Relaxed surfaces of CsSi11Al7Th6 (P-6m2)

Miller indices refer to the conventional cell with roughly a = 4.2 Å, c = 37.0 Å. A slab's termination, or an adsorbate's site, needn't be the most stable one. Unless it was free, the lattice is the bulk crystal's, which may come from another functional.

A (0001) slab with Cs beyond the crystal's formula (7 Al, 2 Cs, 11 Si and 6 Th atoms), relaxed in r2SCAN:
26
Lattice="4.1735 0 0 -2.0868 3.6144 0 0 0 53.3887" pbc="T T F"
Cs 0 0 8.475
Si 0 2.41 11
Al 2.087 1.205 11.661
Al 0 2.41 13.512
Si 2.087 1.205 14.269
Th 0 0 16.14
Si 0 2.41 18.21
Al 2.087 1.205 18.29
Th 0 0 20.432
Si 2.087 1.205 22.47
Si 0 2.41 22.469
Th 0 0 24.483
Al 2.087 1.205 26.694
Si 0 2.41 26.694
Th 0 0 28.905
Si 2.087 1.205 30.918
Si 0 2.41 30.92
Th 0 0 32.957
Al 2.087 1.205 35.099
Si 0 2.41 35.179
Th 0 0 37.249
Si 2.087 1.205 39.12
Al 0 2.41 39.877
Al 2.087 1.205 41.728
Si 0 2.41 42.389
Cs 0 0 44.914

A (0001) slab (14 Al, 2 Cs, 22 Si and 12 Th atoms), relaxed in r2SCAN:
50
Lattice="4.1735 0 0 0 7.2287 0 0 0 53.3887" pbc="T T F"
Cs 0 7.196 8.477
Si 0 2.417 10.942
Si 2.087 6.013 10.977
Al 2.087 1.221 11.586
Al 0 4.801 11.561
Al 0 2.405 13.437
Al 2.087 6.035 13.465
Si 2.087 1.211 14.286
Si 0 4.819 14.267
Th 2.087 3.62 16.138
Th 0 7.227 16.141
Si 0 2.411 18.196
Si 2.087 6.026 18.203
Al 2.087 1.206 18.309
Al 0 4.82 18.311
Th 0 0.003 20.443
Th 2.087 3.613 20.441
Si 2.087 1.207 22.477
Si 0 2.411 22.475
Si 0 4.821 22.471
Si 2.087 6.025 22.471
Th 0 0 24.485
Th 2.087 3.619 24.484
Al 2.087 1.207 26.693
Si 0 2.412 26.693
Al 0 4.821 26.696
Si 2.087 6.027 26.696
Th 0 0.004 28.904
Th 2.087 3.615 28.904
Si 2.087 1.207 30.917
Si 0 2.411 30.918
Si 0 4.821 30.912
Si 2.087 6.025 30.914
Th 2.087 3.618 32.946
Th 0 7.227 32.947
Al 2.087 1.206 35.078
Al 0 4.821 35.08
Si 0 2.411 35.186
Si 2.087 6.025 35.193
Th 2.087 3.612 37.247
Th 0 0.005 37.251
Si 2.087 1.204 39.122
Si 0 4.825 39.103
Al 0 2.42 39.923
Al 2.087 6.019 39.952
Al 2.087 1.187 41.827
Al 0 4.835 41.803
Si 0 2.399 42.412
Si 2.087 6.032 42.446
Cs 2.087 3.582 44.912

A (0001) slab with Al3Cs2Si7Th4 beyond the crystal's formula (10 Al, 3 Cs, 18 Si and 10 Th atoms), relaxed in r2SCAN:
41
Lattice="4.1735 0 0 -2.0868 3.6144 0 0 0 74.4874" pbc="T T F"
Cs 0 0 7.338
Si 0 2.41 10.187
Al 2.087 1.205 10.288
Th 0 0 12.536
Si 2.087 1.205 14.512
Si 0 2.41 14.498
Th 0 0 16.5
Al 2.087 1.205 18.74
Si 0 2.41 18.719
Th 0 0 20.943
Si 2.087 1.205 22.953
Si 0 2.41 22.954
Th 0 0 24.988
Al 2.087 1.205 27.118
Si 0 2.41 27.23
Th 0 0 29.289
Si 2.087 1.205 31.151
Al 0 2.41 31.97
Al 2.087 1.205 33.838
Si 0 2.41 34.456
Cs 0 0 37.244
Si 0 2.41 40.031
Al 2.087 1.205 40.65
Al 0 2.41 42.518
Si 2.087 1.205 43.336
Th 0 0 45.199
Si 0 2.41 47.257
Al 2.087 1.205 47.369
Th 0 0 49.499
Si 2.087 1.205 51.535
Si 0 2.41 51.533
Th 0 0 53.544
Al 2.087 1.205 55.747
Si 0 2.41 55.769
Th 0 0 57.987
Si 2.087 1.205 59.976
Si 0 2.41 59.989
Th 0 0 61.951
Al 2.087 1.205 64.2
Si 0 2.41 64.3
Cs 0 0 67.15

A (0001) slab with Al5Cs3Si9Th6 beyond the crystal's formula (26 Al, 6 Cs, 42 Si and 24 Th atoms), relaxed in r2SCAN:
98
Lattice="4.1735 0 0 0 7.2287 0 0 0 90.3974" pbc="T T F"
Cs 2.087 1.754 7.968
Cs 0 5.305 10.39
Si 0 1.814 10.843
Al 2.087 0.908 11.793
Al 0 2.453 13.294
Al 2.087 6.139 13.528
Si 0 4.885 14.143
Si 2.087 1.325 14.338
Th 0 0.073 16.149
Th 2.087 3.749 16.128
Si 0 2.513 18.164
Si 2.087 6.128 18.202
Al 2.087 1.313 18.311
Al 0 4.921 18.311
Th 0 0.108 20.442
Th 2.087 3.719 20.436
Si 2.087 1.311 22.469
Si 0 2.514 22.469
Si 0 4.925 22.464
Si 2.087 6.129 22.469
Th 0 0.105 24.479
Th 2.087 3.721 24.479
Al 2.087 1.311 26.687
Si 0 2.516 26.691
Al 0 4.925 26.686
Si 2.087 6.13 26.693
Th 0 0.106 28.898
Th 2.087 3.72 28.898
Si 2.087 1.31 30.91
Si 0 2.514 30.91
Si 0 4.924 30.909
Si 2.087 6.128 30.91
Th 0 0.102 32.942
Th 2.087 3.716 32.942
Al 2.087 1.307 35.073
Al 0 4.922 35.072
Si 0 2.512 35.181
Si 2.087 6.126 35.181
Th 0 0.102 37.239
Th 2.087 3.717 37.239
Si 2.087 1.307 39.099
Si 0 4.922 39.099
Al 0 2.512 39.92
Al 2.087 6.127 39.92
Al 2.087 1.307 41.786
Al 0 4.921 41.786
Si 0 2.511 42.407
Si 2.087 6.126 42.407
Cs 0 0.102 45.199
Cs 2.087 3.716 45.199
Si 0 2.511 47.991
Si 2.087 6.126 47.991
Al 2.087 1.307 48.611
Al 0 4.921 48.611
Al 0 2.512 50.477
Al 2.087 6.127 50.477
Si 2.087 1.307 51.298
Si 0 4.922 51.298
Th 0 0.102 53.158
Th 2.087 3.717 53.158
Si 0 2.512 55.217
Si 2.087 6.126 55.216
Al 2.087 1.307 55.325
Al 0 4.922 55.325
Th 0 0.102 57.456
Th 2.087 3.716 57.456
Si 2.087 1.31 59.487
Si 0 2.514 59.487
Si 0 4.924 59.488
Si 2.087 6.128 59.487
Th 0 0.106 61.499
Th 2.087 3.72 61.499
Al 2.087 1.311 63.711
Si 0 2.516 63.706
Al 0 4.925 63.711
Si 2.087 6.13 63.705
Th 0 0.105 65.919
Th 2.087 3.721 65.919
Si 2.087 1.311 67.928
Si 0 2.514 67.929
Si 0 4.925 67.933
Si 2.087 6.129 67.929
Th 0 0.108 69.955
Th 2.087 3.719 69.962
Al 2.087 1.313 72.086
Al 0 4.921 72.087
Si 0 2.513 72.233
Si 2.087 6.128 72.196
Th 0 0.073 74.249
Th 2.087 3.749 74.27
Si 2.087 1.325 76.059
Si 0 4.885 76.255
Al 2.087 6.139 76.869
Al 0 2.453 77.103
Al 2.087 0.908 78.605
Si 0 1.814 79.554
Cs 0 5.305 80.008
Cs 2.087 1.754 82.43

A (0001) slab with AlSi9Th4 beyond the crystal's formula (8 Al, 1 Cs, 20 Si and 10 Th atoms), relaxed in r2SCAN:
39
Lattice="4.1735 0 0 -2.0868 3.6144 0 0 0 70.3723" pbc="T T F"
Si 2.087 1.205 8.218
Si 0 2.41 8.236
Th 0 0 10.454
Si 2.087 1.205 12.431
Si 0 2.41 12.446
Th 0 0 14.455
Al 2.087 1.205 16.667
Si 0 2.41 16.669
Th 0 0 18.876
Si 2.087 1.205 20.891
Si 0 2.41 20.892
Th 0 0 22.928
Al 2.087 1.205 25.059
Si 0 2.41 25.169
Th 0 0 27.228
Si 2.087 1.205 29.09
Al 0 2.41 29.91
Al 2.087 1.205 31.776
Si 0 2.41 32.396
Cs 0 0 35.186
Si 0 2.41 37.976
Al 2.087 1.205 38.596
Al 0 2.41 40.462
Si 2.087 1.205 41.283
Th 0 0 43.144
Si 0 2.41 45.204
Al 2.087 1.205 45.313
Th 0 0 47.444
Si 2.087 1.205 49.481
Si 0 2.41 49.481
Th 0 0 51.496
Al 2.087 1.205 53.706
Si 0 2.41 53.703
Th 0 0 55.917
Si 2.087 1.205 57.941
Si 0 2.41 57.926
Th 0 0 59.918
Si 0 2.41 62.137
Si 2.087 1.205 62.155
